Relaxed point defects in ZrTi3Si2 (Fmm2)

Each is one defect in a periodic cell, named by the atoms that it adds and removes. Nearby atoms may have rearranged, and its site needn't be the most stable one. Unless it was free, the lattice is the bulk crystal's, which may come from another functional.

One Zr vacancy (Si16Ti24Zr7, net moment 3.4 μB), relaxed in r2SCAN:
47
Lattice="0 10.0529 0 0 -5.0264 -8.7428 -8.9773 5.0264 0" pbc="T T T"
Ti -1.404 -2.468 -8.708
Ti -5.849 0 -8.711
Ti -3.096 0 -8.696
Ti -1.404 2.468 -8.708
Ti -7.573 2.559 -8.708
Ti -5.881 5.026 -8.696
Ti -3.128 5.026 -8.711
Ti -7.573 7.494 -8.708
Zr 0 0 -7.386
Zr -4.489 2.513 -7.386
Zr -4.489 7.54 -7.386
Si -2.256 -1.252 -6.488
Si -6.817 1.234 -6.541
Si -2.256 1.252 -6.488
Si -6.721 3.774 -6.488
Si -2.16 3.792 -6.541
Si -6.721 6.278 -6.488
Si -2.16 6.261 -6.541
Si -6.817 8.819 -6.541
Ti 0 -2.485 -5.751
Ti -4.537 0 -5.762
Ti 0 2.485 -5.751
Ti -4.44 5.026 -5.762
Ti -1.383 0 -4.334
Ti -5.886 2.502 -4.348
Ti -3.091 2.525 -4.348
Ti -7.594 5.026 -4.334
Ti -1.414 5.026 -4.319
Ti -3.091 7.528 -4.348
Ti -5.886 7.551 -4.348
Ti -7.564 10.053 -4.319
Zr 0 2.517 -3.018
Zr -4.498 5.026 -3.028
Zr 0 7.536 -3.018
Zr -4.48 10.053 -3.028
Si -2.227 1.249 -2.106
Si -6.751 3.778 -2.106
Si -2.252 3.771 -2.123
Si -6.751 6.275 -2.106
Si -2.252 6.282 -2.123
Si -6.725 8.797 -2.123
Si -2.227 8.804 -2.106
Si -6.725 11.308 -2.123
Ti -4.489 2.513 -1.371
Ti 0 5.026 -1.373
Ti -4.489 7.54 -1.371
Ti 0 0 -1.226

One Ti vacancy (Si16Ti23Zr8), relaxed in r2SCAN:
47
Lattice="0 10.0529 0 0 -5.0264 -8.7428 -8.9773 5.0264 0" pbc="T T T"
Ti -1.434 -2.62 -8.675
Ti -5.887 0 -8.675
Ti -3.167 0 -8.678
Zr 0 0 -8.665
Ti -7.543 2.406 -8.675
Ti -1.434 2.62 -8.675
Ti -5.811 5.026 -8.678
Ti -3.09 5.026 -8.675
Ti -7.543 7.646 -8.675
Zr -4.489 2.513 -7.351
Zr -4.489 7.54 -7.351
Zr 0 5.026 -7.338
Si -2.141 -1.224 -6.55
Si -2.141 1.224 -6.55
Si -6.836 3.802 -6.55
Si -6.836 6.251 -6.55
Si -6.719 1.248 -6.459
Si -2.258 3.779 -6.459
Si -2.258 6.274 -6.459
Si -6.719 8.805 -6.459
Ti 0 -2.539 -5.73
Ti -4.437 0 -5.728
Ti 0 2.539 -5.73
Ti -4.54 5.026 -5.728
Ti -1.406 0 -4.302
Ti -5.895 2.525 -4.316
Ti -3.082 2.502 -4.316
Ti -7.571 5.026 -4.302
Ti -1.398 5.026 -4.318
Ti -5.895 7.528 -4.316
Ti -3.082 7.551 -4.316
Ti -7.579 10.053 -4.318
Zr 0 2.504 -2.966
Zr -4.457 5.026 -2.984
Zr 0 7.548 -2.966
Zr -4.52 10.053 -2.984
Si -2.261 1.248 -2.105
Si -6.716 3.779 -2.105
Si -6.716 6.274 -2.105
Si -2.261 8.805 -2.105
Si -2.199 3.787 -2.034
Si -2.199 6.266 -2.034
Si -6.778 8.813 -2.034
Si -6.778 11.293 -2.034
Ti 0 0 -1.353
Ti -4.489 2.513 -1.329
Ti -4.489 7.54 -1.329

One Si vacancy (Si15Ti24Zr8), relaxed in r2SCAN:
47
Lattice="0 10.0529 0 0 -5.0264 -8.7428 -8.9773 5.0264 0" pbc="T T T"
Ti -1.371 -2.512 -8.705
Ti -5.878 -0.047 -8.715
Ti -3.117 -0.001 -8.705
Ti -1.386 2.531 -8.701
Ti -7.588 2.56 -8.715
Ti -5.879 5.009 -8.708
Ti -3.103 5.009 -8.701
Ti -7.587 7.557 -8.708
Zr -0.009 0.012 -7.402
Zr -4.48 7.528 -7.402
Zr -4.543 2.495 -7.346
Zr -8.923 10.071 -7.346
Si -2.244 -1.257 -6.503
Si -2.256 1.262 -6.496
Si -6.756 3.777 -6.5
Si -2.244 3.77 -6.504
Si -6.733 6.283 -6.502
Si -2.233 6.278 -6.496
Si -6.71 8.789 -6.5
Ti -0.005 -2.469 -5.75
Ti -4.484 -0.044 -5.75
Ti -4.493 5.015 -5.74
Ti -8.973 7.551 -5.74
Ti -5.903 2.537 -4.356
Ti -7.563 10.029 -4.356
Ti -1.394 -0.006 -4.34
Ti -3.118 2.522 -4.338
Ti -7.594 5.023 -4.34
Ti -1.371 5.018 -4.338
Ti -5.872 7.543 -4.34
Ti -3.095 7.546 -4.34
Zr -4.491 5.026 -3.019
Zr -8.975 7.54 -3.019
Zr 0 7.541 -3.038
Zr -4.489 10.051 -3.038
Si -2.245 1.254 -2.121
Si -6.736 3.769 -2.135
Si -2.244 3.77 -2.123
Si -6.733 6.283 -2.118
Si -2.244 6.285 -2.121
Si -6.73 8.797 -2.135
Si -2.244 8.796 -2.124
Si -6.733 11.309 -2.134
Ti -4.494 2.517 -1.376
Ti -8.972 10.049 -1.376
Ti -8.972 5.025 -1.331
Ti -4.494 7.541 -1.331
